Relaxed crystal structures

Fe3Pd (Pm-3m), relaxed in r2SCAN:
{"group": "Pm-3m", "cell": {"a": 3.735}, "sites": [["Fe", "3c", 0, 0.5, 0.5], ["Pd", "1a", 0, 0, 0]]}

Fe3Sn (Pm-3m), relaxed in r2SCAN:
{"group": "Pm-3m", "cell": {"a": 3.825}, "sites": [["Fe", "3c", 0, 0.5, 0.5], ["Sn", "1a", 0, 0, 0]]}

Fe3Au (Pm-3m), relaxed in r2SCAN:
{"group": "Pm-3m", "cell": {"a": 3.779}, "sites": [["Fe", "3c", 0, 0.5, 0.5], ["Au", "1a", 0, 0, 0]]}

Fe3Ag (Pm-3m), relaxed in r2SCAN:
{"group": "Pm-3m", "cell": {"a": 3.773}, "sites": [["Fe", "3c", 0, 0.5, 0.5], ["Ag", "1a", 0, 0, 0]]}

KFe3 (R-3m), relaxed in r2SCAN:
{"group": "R-3m", "cell": {"a": 5.039, "c": 26.785}, "sites": [["K", "6c", 0, 0, 0.2133], ["Fe", "18h", 0.1631, 0.8369, 0.6327]]}

CaFe3 (P4mm), relaxed in r2SCAN:
{"group": "P4mm", "cell": {"a": 3.541, "c": 5.981}, "sites": [["Ca", "1a", 0, 0, 0], ["Fe", "1b", 0.5, 0.5, 0.2764], ["Fe", "2c", 0.5, 0, 0.5469]]}

Fe3In (Pm-3m), relaxed in r2SCAN:
{"group": "Pm-3m", "cell": {"a": 3.816}, "sites": [["Fe", "3c", 0, 0.5, 0.5], ["In", "1a", 0, 0, 0]]}
